Relaxed structures from a DFT study of the Σ9 (7 7 10)/(-1 -1 14)[1-10] asymmetric tilt grain boundary in bcc W

They can include metastable forms and reference structures, such as a clean host or a free molecule. Learned potentials proposed many of the starting structures, and made any amorphous part.

One form of the boundary (W114), relaxed in r2SCAN:
114
Lattice="4.4816 0 0 0 15.7655 -0.004 0 6.3549 26.3576" pbc="T T T"
W 1.12 12.485 0.165
W 3.361 5.988 0.311
W 1.12 15.204 0.565
W 3.361 8.682 0.81
W 1.12 2.158 0.985
W 3.361 11.373 1.277
W 1.12 4.874 1.434
W 3.361 14.075 1.713
W 1.12 7.571 1.925
W 3.361 1.038 2.094
W 1.12 10.275 2.426
W 3.361 3.749 2.505
W 1.12 12.959 2.856
W 3.361 6.452 3.024
W 1.12 15.667 3.221
W 3.361 9.174 3.547
W 1.12 2.637 3.651
W 3.361 11.871 4.017
W 1.12 5.355 4.205
W 3.361 14.577 4.368
W 1.12 8.087 4.636
W 3.361 1.483 4.765
W 3.361 4.093 5.062
W 1.12 10.748 5.154
W 1.12 13.508 5.612
W 3.361 7.051 5.718
W 1.12 16.203 5.771
W 3.361 9.628 6.486
W 1.12 3.073 6.561
W 3.361 12.434 6.679
W 3.361 15.089 7.036
W 3.361 5.009 7.309
W 1.12 7.184 7.304
W 1.12 11.395 7.756
W 3.361 2.535 8.178
W 1.12 16.126 8.27
W 1.12 4.825 8.673
W 3.361 7.106 8.866
W 1.12 9.157 9.061
W 3.361 11.342 9.248
W 1.12 13.64 9.293
W 3.361 15.928 9.691
W 1.12 2.428 9.902
W 3.361 4.621 10.228
W 1.12 6.863 10.459
W 3.361 9.061 10.643
W 1.12 11.28 10.798
W 3.361 13.497 10.926
W 1.12 15.732 11.223
W 3.361 17.984 11.465
W 1.12 4.455 11.764
W 3.361 6.688 12.009
W 1.12 8.913 12.243
W 3.361 11.136 12.393
W 1.12 13.351 12.561
W 3.361 15.584 12.778
W 1.12 17.815 13.031
W 3.361 4.299 13.328
W 1.12 6.53 13.581
W 3.361 8.762 13.798
W 1.12 10.978 13.966
W 3.361 13.201 14.117
W 1.12 15.425 14.35
W 3.361 17.659 14.595
W 1.12 4.13 14.895
W 3.361 6.381 15.136
W 1.12 8.617 15.433
W 3.361 10.833 15.562
W 1.12 13.052 15.716
W 3.361 15.251 15.9
W 1.12 17.493 16.131
W 3.361 19.686 16.457
W 1.12 6.186 16.668
W 3.361 8.473 17.067
W 1.12 10.771 17.112
W 3.361 12.957 17.299
W 1.12 15.008 17.494
W 3.361 17.289 17.686
W 3.361 5.987 18.09
W 1.12 19.579 18.181
W 3.361 10.719 18.603
W 3.361 14.93 19.055
W 1.12 17.105 19.05
W 1.12 7.024 19.323
W 1.12 9.679 19.68
W 3.361 19.04 19.799
W 1.12 12.485 19.873
W 3.361 5.91 20.588
W 1.12 15.062 20.641
W 3.361 8.606 20.747
W 3.361 11.366 21.205
W 1.12 18.021 21.298
W 1.12 20.631 21.594
W 3.361 14.026 21.723
W 1.12 7.537 21.992
W 3.361 16.758 22.155
W 1.12 10.242 22.342
W 3.361 19.476 22.708
W 1.12 12.94 22.812
W 3.361 6.446 23.138
W 1.12 15.662 23.336
W 3.361 9.154 23.503
W 3.361 11.838 23.934
W 1.12 18.364 23.854
W 1.12 21.076 24.265
W 3.361 14.543 24.434
W 1.12 8.039 24.646
W 3.361 17.24 24.925
W 1.12 10.741 25.082
W 3.361 19.956 25.375
W 1.12 13.432 25.549
W 3.361 6.91 25.794
W 1.12 16.125 26.048
W 3.361 9.629 26.194

One form of the boundary (W115), relaxed in r2SCAN:
115
Lattice="4.4816 0 0 0 15.7655 -0.0085 -2.2408 0.633 26.5968" pbc="T T T"
W 3.361 12.502 0.043
W 1.12 5.977 0.369
W 3.361 15.215 0.566
W 1.12 8.678 0.767
W 3.361 2.149 1.063
W 1.12 11.378 1.192
W 3.361 4.849 1.505
W 1.12 14.109 1.634
W 3.361 7.567 1.925
W 1.12 1.047 2.204
W 3.361 10.253 2.328
W 1.12 3.725 2.62
W 3.361 12.963 2.708
W 1.12 6.451 3.074
W 3.361 15.718 3.259
W 1.12 9.15 3.481
W 1.12 11.858 3.835
W 3.361 2.591 3.876
W 3.361 5.345 4.131
W 1.12 14.587 4.349
W 3.361 8.012 4.605
W 1.12 1.461 5.035
W 3.361 10.752 5.056
W 1.12 4.219 5.232
W 3.361 13.408 5.227
W 1.12 6.832 5.947
W 3.361 0.166 6.066
W 1.12 9.678 6.109
W 1.12 12.325 6.487
W 3.361 4.415 6.691
W 3.361 8.633 7.163
W 1.12 15.547 7.537
W 3.361 13.329 7.705
W 3.361 2.064 7.825
W 1.12 4.256 8.106
W 3.361 6.375 8.41
W 1.12 8.567 8.639
W 3.361 10.861 8.703
W 1.12 13.154 9.114
W 3.361 15.442 9.237
W 1.12 1.839 9.406
W 3.361 4.043 9.733
W 1.12 6.26 9.953
W 3.361 8.502 10.17
W 1.12 10.723 10.326
W 3.361 12.964 10.617
W 1.12 15.218 10.815
W 3.361 1.67 11.028
W 1.12 3.879 11.278
W 3.361 6.109 11.525
W 1.12 8.349 11.741
W 3.361 10.577 11.932
W 1.12 12.814 12.179
W 3.361 15.042 12.399
W 1.12 1.508 12.615
W 3.361 3.724 12.864
W 1.12 5.956 13.094
W -1.12 8.192 13.299
W 1.12 10.428 13.504
W -1.12 12.66 13.734
W 1.12 14.877 13.982
W -1.12 1.343 14.198
W 1.12 3.57 14.418
W -1.12 5.807 14.665
W 1.12 8.035 14.856
W -1.12 10.275 15.072
W 1.12 12.506 15.319
W -1.12 14.714 15.569
W 1.12 1.166 15.782
W -1.12 3.42 15.98
W 1.12 5.661 16.272
W -1.12 7.883 16.427
W 1.12 10.124 16.644
W -1.12 12.342 16.864
W 1.12 14.545 17.191
W -1.12 0.943 17.36
W 1.12 3.23 17.483
W -1.12 5.523 17.894
W 1.12 7.817 17.959
W -1.12 10.01 18.187
W 1.12 12.128 18.492
W -1.12 14.321 18.772
W -1.12 3.055 18.892
W 1.12 0.837 19.06
W -1.12 7.751 19.434
W -1.12 11.969 19.906
W 1.12 4.06 20.11
W 1.12 6.706 20.488
W -1.12 16.219 20.531
W 1.12 9.552 20.65
W -1.12 2.976 21.37
W 1.12 12.165 21.365
W -1.12 5.633 21.541
W 1.12 14.923 21.562
W -1.12 8.372 21.992
W 1.12 1.797 22.249
W -1.12 11.039 22.466
W -1.12 13.793 22.721
W 1.12 4.526 22.762
W 1.12 7.234 23.116
W -1.12 0.667 23.338
W 1.12 9.933 23.523
W -1.12 3.421 23.889
W 1.12 12.659 23.977
W -1.12 6.131 24.269
W 1.12 15.337 24.394
W -1.12 8.817 24.672
W 1.12 2.276 24.963
W -1.12 11.535 25.092
W 1.12 5.006 25.405
W -1.12 14.235 25.534
W 1.12 7.706 25.83
W -1.12 1.169 26.032
W 1.12 10.408 26.228
W -1.12 3.882 26.554

One form of the boundary (W232), relaxed in r2SCAN:
232
Lattice="8.9633 0 -0.0007 4.4816 15.7655 -0.0014 -0.0083 -6.8496 26.7913" pbc="T T T"
W 5.601 4.636 0.067
W 10.08 4.636 0.102
W 7.842 13.858 0.346
W 12.33 13.85 0.309
W 5.601 7.341 0.569
W 10.084 7.337 0.579
W 3.351 0.795 0.779
W 7.848 0.799 0.779
W 5.602 10.014 1.027
W 10.087 10.019 1.035
W 3.345 3.515 1.216
W 7.854 3.514 1.231
W 5.6 12.722 1.437
W 10.09 12.726 1.445
W 3.35 6.23 1.697
W 7.853 6.227 1.707
W 1.113 -0.309 1.91
W 5.606 -0.314 1.899
W 3.358 8.918 2.186
W 7.849 8.912 2.189
W 5.599 2.378 2.286
W 1.117 2.385 2.461
W 7.85 11.623 2.589
W 12.326 11.622 2.573
W 5.603 5.117 2.699
W 10.082 5.118 2.798
W 7.844 14.334 3.042
W 12.329 14.343 3.033
W 5.6 7.792 3.264
W 10.087 7.824 3.296
W 3.352 1.245 3.428
W 7.837 1.231 3.477
W 5.607 10.505 3.792
W 10.086 10.559 3.804
W 3.349 4.005 3.883
W 7.852 3.99 3.911
W 5.601 13.179 4.009
W 10.103 13.257 4.019
W 3.221 6.638 4.605
W 7.985 6.638 4.611
W 1.095 -0.002 4.7
W 5.58 0.177 4.661
W 5.573 2.871 4.833
W 7.833 9.437 4.864
W 3.375 9.453 4.871
W 5.6 5.476 5.193
W 12.341 12.12 5.24
W 7.837 12.109 5.283
W 10.103 4.278 5.443
W 3.388 -0.824 5.851
W 2.62 1.915 5.882
W 8.761 1.973 5.89
W 5.603 8.324 5.949
W 10.084 8.448 5.958
W 7.762 -0.558 6.184
W 10.077 13.03 6.541
W 5.611 13.178 6.542
W 3.505 4.197 6.885
W 7.706 4.192 6.889
W 5.564 1.632 6.968
W 10.085 6.187 7.22
W 5.6 6.221 7.501
W 3.357 8.358 7.458
W 7.845 8.362 7.458
W 5.598 10.632 7.498
W 10.085 10.622 7.571
W 1.106 -0.427 7.943
W 12.331 12.907 7.929
W 7.831 12.899 7.964
W 5.587 -0.656 8.134
W 3.376 1.557 8.405
W 7.798 1.579 8.379
W 10.076 3.762 8.429
W 5.595 3.821 8.608
W 3.32 6.056 8.846
W 7.877 6.056 8.842
W 10.082 8.281 9.008
W 5.598 8.339 9.055
W 7.836 10.497 9.172
W 12.326 10.502 9.168
W 5.596 12.733 9.45
W 10.083 12.709 9.475
W 7.851 -0.803 9.65
W 3.34 -0.808 9.666
W 10.072 1.445 9.877
W 5.596 1.405 9.962
W 3.346 3.657 10.119
W 7.847 3.654 10.114
W 5.599 5.893 10.438
W 10.079 5.877 10.368
W 3.35 8.127 10.605
W 7.846 8.128 10.603
W 10.08 10.341 10.797
W 5.597 10.357 10.798
W 7.834 12.569 11.034
W 12.325 12.571 11.024
W 1.113 -0.96 11.233
W 5.597 -0.979 11.267
W 3.35 1.27 11.492
W 7.842 1.266 11.483
W 5.597 3.495 11.718
W 10.078 3.497 11.689
W 7.844 5.732 11.941
W 3.351 5.732 11.951
W 5.597 7.972 12.176
W 10.08 7.964 12.163
W 7.838 10.201 12.366
W 12.322 10.199 12.372
W 5.596 12.422 12.606
W 10.079 12.413 12.611
W 3.352 -1.122 12.822
W 7.84 -1.126 12.82
W 10.078 1.113 13.043
W 5.596 1.105 13.065
W 3.355 3.341 13.275
W 7.838 3.338 13.259
W 5.596 5.576 13.532
W 10.08 5.573 13.516
W 3.357 7.801 13.748
W 7.839 7.809 13.726
W 5.595 10.04 13.971
W 10.082 10.036 13.969
W 3.355 -3.499 14.18
W 7.838 -3.508 14.184
W 1.113 -1.285 14.419
W 5.597 -1.287 14.425
W 7.837 0.942 14.615
W 3.355 0.95 14.627
W 10.083 3.182 14.84
W 5.59 3.182 14.85
W 3.356 5.417 15.102
W 7.838 5.419 15.073
W 5.593 7.648 15.308
W 10.085 7.644 15.299
W 7.838 9.893 15.524
W 12.321 9.875 15.558
W 1.11 -3.657 15.767
W 5.601 -3.655 15.756
W 3.354 -1.427 15.994
W 7.837 -1.443 15.993
W 5.588 0.786 16.188
W 10.085 0.787 16.186
W 3.356 3.037 16.423
W 7.836 3.021 16.353
W 5.587 5.26 16.677
W 10.088 5.257 16.672
W 7.838 7.509 16.829
W 3.362 7.469 16.914
W 5.583 9.717 17.141
W 10.095 9.722 17.125
W 3.352 -3.794 17.316
W 7.839 -3.819 17.341
W 1.109 -1.588 17.622
W 5.598 -1.583 17.618
W 7.837 0.575 17.736
W 3.352 0.633 17.783
W 5.557 2.858 17.949
W 10.114 2.858 17.944
W 7.84 5.093 18.183
W 3.358 5.152 18.362
W 5.637 7.335 18.412
W 10.059 7.357 18.386
W 7.847 9.57 18.657
W 5.604 -3.984 18.827
W 12.328 9.341 18.848
W 1.103 -3.993 18.862
W 3.35 -1.708 19.22
W 7.836 -1.717 19.293
W 5.59 0.552 19.333
W 10.077 0.556 19.333
W 7.834 2.693 19.29
W 3.349 2.727 19.57
W 7.871 7.282 19.823
W 5.728 4.722 19.902
W 9.93 4.717 19.906
W 7.823 -4.264 20.249
W 3.357 -4.116 20.25
W 5.673 9.472 20.607
W 3.35 0.466 20.833
W 7.832 0.59 20.842
W 4.673 6.941 20.901
W 10.815 6.999 20.909
W 10.047 9.738 20.939
W 3.331 4.636 21.348
W 5.597 -3.195 21.508
W 1.093 -3.206 21.551
W 7.834 3.438 21.597
W 5.601 -0.522 21.927
W 10.06 -0.539 21.919
W 7.862 6.043 21.958
W 7.855 8.737 22.13
W 12.339 8.916 22.091
W 5.45 2.276 22.18
W 10.214 2.276 22.186
W 3.332 -4.343 22.772
W 7.833 -4.265 22.781
W 5.583 4.924 22.88
W 10.086 4.909 22.907
W 3.348 -1.645 22.987
W 7.828 -1.591 22.999
W 5.598 7.683 23.314
W 10.083 7.669 23.362
W 3.348 1.09 23.495
W 7.835 1.122 23.527
W 5.591 -5.42 23.749
W 1.106 -5.429 23.758
W 3.352 3.796 23.993
W 7.832 3.797 24.092
W 1.109 -2.708 24.217
W 5.584 -2.709 24.202
W 12.317 6.529 24.33
W 7.835 6.536 24.505
W 5.586 0.002 24.602
W 10.076 -0.004 24.605
W 7.828 9.228 24.892
W 12.321 9.223 24.881
W 5.581 2.687 25.083
W 10.085 2.685 25.094
W 3.345 -3.812 25.346
W 7.834 -3.808 25.354
W 5.58 5.401 25.56
W 10.09 5.4 25.575
W 3.348 -1.105 25.756
W 7.832 -1.1 25.763
W 5.586 8.115 26.012
W 10.083 8.12 26.012
W 3.35 1.577 26.212
W 7.833 1.573 26.222
W 5.592 -4.944 26.445
W 1.105 -4.936 26.481
W 3.355 4.278 26.688
W 7.833 4.278 26.723

One form of the boundary (W115), relaxed in r2SCAN:
115
Lattice="4.4816 0 0 0 15.7655 -0.0094 -2.2408 0.8853 26.5972" pbc="T T T"
W 1.12 12.494 0.188
W 3.361 5.98 0.293
W 1.12 15.207 0.559
W 3.361 8.681 0.821
W 1.12 2.154 0.971
W 3.361 11.376 1.311
W 1.12 4.873 1.399
W 3.361 14.085 1.723
W 1.12 7.576 1.928
W 3.361 1.028 2.108
W 1.12 10.271 2.44
W 3.361 3.732 2.497
W 1.12 12.97 2.866
W 3.361 6.463 2.98
W 1.12 15.69 3.279
W 1.12 2.614 3.589
W 3.361 9.161 3.557
W 1.12 5.348 4.103
W 3.361 11.86 4.064
W 3.361 14.561 4.319
W 1.12 8.043 4.733
W 3.361 1.457 4.895
W 3.361 4.192 5.071
W 1.12 10.798 5.171
W 3.361 6.773 5.601
W 1.12 13.459 5.58
W 1.12 0.381 5.978
W 1.12 3.064 6.148
W 3.361 9.769 6.301
W 3.361 14.664 6.899
W 1.12 5.688 7.129
W 3.361 3.308 7.54
W 1.12 9.87 7.84
W 3.361 7.725 7.868
W 3.361 12.152 7.914
W 1.12 14.44 8.338
W 3.361 0.941 8.574
W 1.12 3.186 8.933
W 3.361 5.4 9.086
W 1.12 7.588 9.308
W 3.361 9.861 9.439
W 1.12 12.041 9.543
W 3.361 14.266 9.851
W 1.12 0.746 10.138
W 3.361 2.977 10.484
W 1.12 5.22 10.657
W 3.361 7.439 10.884
W 1.12 9.675 11.022
W 3.361 11.901 11.186
W 1.12 14.119 11.445
W 3.361 0.583 11.732
W 1.12 2.822 12.014
W 3.361 5.046 12.241
W 1.12 7.286 12.434
W 3.361 9.516 12.593
W 1.12 11.748 12.773
W 3.361 13.969 13.006
W 1.12 16.2 13.289
W -1.12 2.666 13.591
W 1.12 4.887 13.824
W -1.12 7.119 14.004
W 1.12 9.349 14.164
W -1.12 11.589 14.357
W 1.12 13.813 14.584
W -1.12 16.052 14.866
W 1.12 2.515 15.153
W -1.12 4.734 15.411
W 1.12 6.96 15.576
W -1.12 9.196 15.714
W 1.12 11.415 15.941
W -1.12 13.657 16.113
W 1.12 15.889 16.459
W -1.12 2.369 16.747
W 1.12 4.594 17.055
W -1.12 6.774 17.158
W 1.12 9.047 17.29
W -1.12 11.235 17.511
W 1.12 13.449 17.665
W -1.12 15.694 18.024
W 1.12 2.194 18.26
W -1.12 4.483 18.684
W -1.12 8.91 18.73
W 1.12 6.765 18.758
W -1.12 13.327 19.058
W 1.12 10.947 19.469
W -1.12 1.971 19.699
W -1.12 6.866 20.297
W 1.12 13.571 20.45
W 1.12 16.254 20.62
W 1.12 3.176 21.017
W -1.12 9.862 20.996
W 1.12 5.837 21.427
W -1.12 12.443 21.527
W -1.12 15.178 21.703
W 1.12 8.591 21.865
W -1.12 2.074 22.279
W -1.12 4.774 22.534
W 1.12 11.287 22.495
W -1.12 7.474 23.04
W 1.12 14.021 23.009
W 1.12 0.945 23.319
W -1.12 10.172 23.618
W 1.12 3.665 23.732
W -1.12 12.903 24.101
W 1.12 6.364 24.158
W -1.12 15.607 24.49
W 1.12 9.059 24.67
W -1.12 2.55 24.875
W 1.12 11.762 25.199
W -1.12 5.259 25.287
W 1.12 14.48 25.627
W -1.12 7.954 25.777
W 1.12 1.428 26.039
W -1.12 10.655 26.305
W 1.12 4.141 26.41
